Relaxed point defects in Pd3Sn4 (C2/m)

Each is one defect in a periodic cell, named by the atoms that it adds and removes. Nearby atoms may have rearranged, and its site needn't be the most stable one. Unless it was free, the lattice is the bulk crystal's, which may come from another functional.

One interstitial H atom (HPd15Sn20), relaxed in r2SCAN with the lattice free:
36
Lattice="-6.399 -6.3883 0.0066 7.7886 -2.1075 -5.3953 4.9487 -6.3484 5.3552" pbc="T T T"
Pd 7.791 -2.139 -5.373
Sn 5.368 -6.344 -4.338
Sn 2.098 -6.372 -3.877
Pd 3.792 -8.504 -3.641
Pd 3.781 -4.224 -3.611
Sn 8.244 -4.224 -3.615
H 0.707 -6.377 -2.664
Pd 4.01 -10.615 -1.751
Sn 5.931 -8.48 -1.743
Pd 4.025 -6.379 -1.749
Sn 5.951 -4.244 -1.715
Pd 4.033 -2.141 -1.724
Sn -0.683 -6.382 -1.451
Sn 2.466 -8.493 -0.974
Sn -3.953 -6.41 -0.99
Sn 8.856 -6.336 -0.981
Sn 2.474 -4.26 -0.989
Pd 6.365 -10.576 -0.027
Pd 6.381 -6.357 0.01
Pd 0.023 -4.226 0.038
Pd -0.002 -8.526 0.054
Sn 3.898 -10.609 1.001
Sn -2.49 -8.548 1.028
Sn 10.288 -8.453 1.009
Sn 3.907 -6.378 1.001
Sn 6.811 -8.47 1.735
Pd 2.339 -12.723 1.776
Sn 0.433 -10.622 1.77
Pd 2.353 -8.487 1.778
Sn 0.458 -6.375 1.787
Pd 2.347 -4.262 1.759
Sn -1.884 -10.62 3.635
Sn 4.519 -8.49 3.635
Pd 2.571 -10.598 3.668
Pd 2.627 -6.344 3.656
Sn 1.065 -8.447 4.394

One interstitial Co atom (CoPd30Sn40, net moment 1.3 μB), relaxed in r2SCAN with the lattice free:
71
Lattice="-2.7275 0 10.7186 -5.011 10.5712 -5.4024 -25.4988 21.1423 -0.1722" pbc="T T T"
Sn -13.868 16.877 -4.48
Sn -10.899 14.812 -3.755
Sn -4.593 8.43 -3.705
Pd -9.072 12.668 -3.691
Pd -15.093 16.883 -1.868
Sn -19.58 21.123 -1.884
Pd -21.453 23.239 -1.937
Pd -2.336 4.22 -1.781
Sn -6.805 8.43 -1.768
Pd -8.664 10.549 -1.816
Sn -13.248 14.812 -1.804
Sn -23.044 21.104 -1.184
Sn -16.657 18.998 -1.13
Sn -3.908 6.337 -1.044
Sn -10.189 12.668 -0.999
Pd -25.516 25.354 -0.202
Pd -6.383 6.31 -0.053
Pd -12.762 12.668 -0.093
Pd -19.132 19.025 -0.139
Pd -6.37 10.552 -0.041
Sn -21.606 19.029 0.837
Sn -27.968 25.35 0.796
Sn -8.842 10.533 0.941
Sn -15.229 12.668 0.881
Sn -15.228 16.908 0.887
Sn -25.075 23.239 1.528
Pd -29.542 27.454 1.539
Sn -12.306 10.551 1.641
Pd -16.8 14.791 1.624
Sn -12.306 14.784 1.641
Sn -18.679 16.905 1.59
Pd -23.221 21.121 1.573
Pd -10.427 8.421 1.665
Sn -5.93 8.43 1.676
Pd -10.433 12.668 1.694
Pd -22.832 19.023 3.448
Pd -22.814 23.239 3.448
Pd -10.075 10.545 3.536
Sn -14.569 14.784 3.518
Sn -20.945 16.905 3.483
Pd -16.448 16.914 3.494
Sn -20.987 21.094 3.512
Sn -27.298 23.239 3.459
Pd -3.653 4.215 3.586
Sn -8.195 8.43 3.569
Sn -18.033 14.803 4.218
Sn -18.018 19.029 4.237
Sn -24.406 21.128 4.191
Sn -5.268 6.306 4.323
Sn -11.646 12.668 4.279
Pd -20.492 19.025 5.212
Pd -26.857 25.354 5.19
Pd -7.742 6.31 5.298
Pd -7.756 10.552 5.286
Pd -14.113 12.668 5.253
Sn -16.686 12.668 6.159
Sn -22.967 18.998 6.203
Sn -29.33 25.374 6.172
Sn -10.207 10.557 6.285
Sn -20.07 16.906 6.928
Pd -24.538 21.116 6.94
Sn -26.42 23.239 6.909
Pd -30.914 27.486 6.895
Pd -11.781 8.452 7.027
Sn -13.626 10.523 6.963
Pd -18.211 14.786 6.975
Co -14.801 12.668 7.939
Pd -24.186 18.992 8.81
Sn -28.681 23.239 8.797
Sn -22.282 16.906 8.864
Sn -19.395 14.779 9.593

One interstitial F atom (FPd30Sn40), relaxed in r2SCAN with the lattice free:
71
Lattice="-2.7868 0 10.7504 -4.9919 10.5923 -5.3865 -25.5413 21.1846 -0.0449" pbc="T T T"
Sn -13.876 16.956 -4.431
Sn -4.554 8.464 -3.671
Pd -8.994 12.737 -3.684
Sn -10.956 14.814 -3.68
Pd -2.318 4.253 -1.787
Sn -6.841 8.464 -1.763
Pd -8.744 10.59 -1.814
Sn -13.21 14.814 -1.776
Pd -15.089 16.926 -1.81
Sn -19.636 21.182 -1.846
Pd -21.509 23.29 -1.817
Sn -16.649 19.023 -1.072
Sn -3.94 6.323 -1.016
Sn -10.331 12.694 -1.039
Sn -23.043 21.182 -1.038
Pd -19.149 19.017 -0.119
Pd -25.534 25.419 -0.07
Pd -6.411 6.353 -0.022
Pd -6.446 10.59 -0.014
Pd -12.796 12.755 0.027
Sn -8.902 10.59 0.947
Sn -15.233 16.915 0.947
Sn -21.613 19.078 0.948
Sn -28.004 25.449 0.924
Sn -15.295 12.749 0.98
Pd -10.435 8.481 1.725
Sn -5.964 8.469 1.704
Pd -10.435 12.698 1.725
Pd -16.856 14.846 1.718
Sn -12.327 14.86 1.709
Sn -18.735 16.958 1.684
Pd -23.2 21.182 1.722
Sn -25.104 23.308 1.671
Pd -29.626 27.518 1.695
Sn -12.308 10.59 1.754
F -19.862 21.182 2.636
Pd -3.76 4.219 3.609
Sn -8.218 8.469 3.613
Pd -10.11 10.59 3.625
Sn -14.625 14.86 3.586
Sn -20.988 16.958 3.588
Pd -16.531 16.96 3.587
Pd -22.951 19.035 3.592
Sn -27.39 23.308 3.579
Pd -22.951 23.329 3.592
Sn -21.394 21.182 4.038
Sn -11.658 12.749 4.314
Sn -18.068 14.816 4.339
Sn -18.11 19.078 4.325
Sn -24.582 21.182 4.288
Sn -5.297 6.364 4.361
Pd -7.771 6.353 5.339
Pd -14.157 12.755 5.267
Pd -26.96 25.419 5.32
Pd -20.574 19.017 5.391
Sn -16.621 12.694 6.334
Sn -23.074 19.023 6.344
Sn -29.434 25.408 6.297
Sn -10.149 10.59 6.371
Sn -13.337 10.59 6.62
Pd -24.622 21.182 7.034
Sn -26.513 23.302 7.045
Pd -30.971 27.552 7.049
Pd -11.78 8.443 7.066
Pd -18.2 14.812 7.072
Sn -20.106 16.912 7.073
Sn -22.404 16.912 8.95
Pd -24.296 19.074 8.934
Sn -28.768 23.302 8.955
Sn -19.498 14.857 9.712
Pd -28.285 21.182 10.673

One interstitial C atom (CPd30Sn40), relaxed in r2SCAN with the lattice free:
71
Lattice="-2.8161 -0.0001 10.7793 -4.9514 10.5746 -5.3769 -25.4378 21.1492 0.0512" pbc="T T T"
Sn -13.797 16.899 -4.382
Pd -8.992 12.676 -3.665
Sn -4.528 8.461 -3.644
Sn -10.881 14.802 -3.639
Pd -2.294 4.277 -1.771
Sn -6.826 8.47 -1.753
Pd -8.806 10.571 -1.769
Sn -13.141 14.772 -1.717
Pd -15.013 16.864 -1.745
Sn -19.507 21.145 -1.725
Pd -21.406 23.247 -1.673
Sn -3.913 6.328 -0.982
Sn -10.306 12.696 -1.004
Sn -16.532 19.004 -1.008
Sn -22.998 21.145 -1.032
Pd -19.002 18.918 -0.1
Pd -6.38 6.352 0.005
Pd -6.408 10.571 -0.016
Pd -25.423 25.352 0.038
Pd -12.736 12.748 0.093
Sn -8.86 10.571 0.987
Sn -15.182 16.911 1.02
Sn -27.9 25.38 1.046
Sn -15.214 12.692 1.069
Sn -21.412 19.09 1.07
Sn -5.943 8.461 1.724
Pd -23.129 21.145 1.747
Pd -10.372 8.437 1.764
Sn -12.255 10.571 1.822
Pd -10.372 12.704 1.764
Pd -16.773 14.792 1.801
Sn -12.254 14.861 1.77
Sn -18.649 16.914 1.764
Sn -25.015 23.255 1.784
Pd -29.492 27.499 1.827
C -20.789 21.145 1.968
Pd -3.755 4.201 3.623
Sn -8.184 8.45 3.641
Pd -10.051 10.571 3.635
Sn -14.565 14.868 3.615
Pd -16.474 16.94 3.648
Sn -20.909 16.944 3.686
Pd -22.892 19.042 3.712
Sn -27.312 23.246 3.675
Pd -22.892 23.248 3.712
Sn -21.087 21.145 4.086
Sn -5.302 6.344 4.368
Sn -11.581 12.712 4.369
Sn -18.021 14.798 4.394
Sn -18.074 19.02 4.398
Sn -24.427 21.145 4.458
Pd -14.051 12.798 5.277
Pd -7.753 6.363 5.39
Pd -26.866 25.364 5.433
Pd -20.503 18.968 5.495
Sn -10.2 10.571 6.392
Sn -16.461 12.626 6.447
Sn -29.332 25.392 6.423
Sn -22.982 19.024 6.471
Sn -13.634 10.571 6.858
Pd -11.809 8.465 7.114
Pd -18.115 14.723 7.16
Sn -20.021 16.854 7.173
Pd -24.552 21.145 7.193
Sn -26.429 23.255 7.153
Pd -30.834 27.567 7.185
Sn -22.333 16.848 9.017
Pd -24.222 19.043 9.106
Sn -28.671 23.266 9.069
Sn -19.448 14.814 9.823
Pd -28.233 21.145 10.816

One interstitial N atom (NPd30Sn40), relaxed in r2SCAN with the lattice free:
71
Lattice="-2.7916 0 10.7341 -5.0019 10.5484 -5.3786 -25.5906 21.0968 -0.0465" pbc="T T T"
Sn -13.899 16.824 -4.421
Sn -4.652 8.392 -3.671
Pd -9.055 12.662 -3.681
Sn -10.967 14.764 -3.652
Pd -2.325 4.284 -1.779
Pd -8.81 10.538 -1.792
Sn -13.23 14.719 -1.769
Pd -15.121 16.791 -1.802
Sn -19.629 21.086 -1.765
Sn -6.881 8.429 -1.743
Pd -21.532 23.154 -1.708
Sn -16.666 18.92 -1.068
Sn -3.941 6.344 -0.991
Sn -10.361 12.651 -1.042
Sn -23.163 21.086 -1.027
Pd -19.143 18.86 -0.136
Pd -25.585 25.305 -0.074
Pd -6.415 6.321 -0.005
Pd -6.45 10.538 -0.015
Pd -12.803 12.679 0.04
Sn -28.073 25.344 0.927
Sn -8.914 10.538 0.962
Sn -15.299 12.646 0.997
Sn -15.278 16.828 0.951
Sn -21.566 19.251 1.069
Pd -10.431 8.39 1.714
Sn -5.974 8.44 1.725
Pd -10.431 12.685 1.714
Sn -12.336 14.806 1.716
Sn -18.761 16.86 1.703
Sn -25.241 23.232 1.661
Pd -29.672 27.456 1.732
Sn -12.33 10.538 1.781
Pd -16.876 14.716 1.755
Pd -23.6 21.086 1.757
N -20.545 21.086 1.934
Pd -3.761 4.191 3.597
Sn -8.255 8.404 3.582
Pd -10.166 10.538 3.571
Sn -14.652 14.81 3.563
Sn -21.023 16.905 3.587
Pd -16.557 16.884 3.574
Pd -22.943 18.997 3.589
Sn -27.47 23.195 3.589
Pd -22.943 23.175 3.589
Sn -21.215 21.086 3.926
Sn -11.664 12.704 4.31
Sn -18.101 14.737 4.332
Sn -18.154 18.973 4.314
Sn -24.58 21.086 4.347
Sn -5.305 6.339 4.355
Pd -14.141 12.764 5.243
Pd -7.788 6.319 5.328
Pd -7.856 10.538 5.257
Pd -27.003 25.303 5.327
Pd -20.596 18.945 5.395
Sn -10.249 10.538 6.332
Sn -29.486 25.348 6.29
Sn -16.564 12.373 6.448
Sn -23.093 18.978 6.352
Sn -13.516 10.538 6.771
Pd -31.04 27.499 7.041
Pd -11.846 8.413 7.053
Pd -18.244 14.674 7.064
Sn -20.13 16.818 7.071
Pd -24.677 21.086 7.087
Sn -26.563 23.184 7.057
Sn -22.445 16.814 8.918
Sn -28.844 23.22 8.914
Pd -24.324 19.018 9.026
Sn -19.528 14.732 9.719
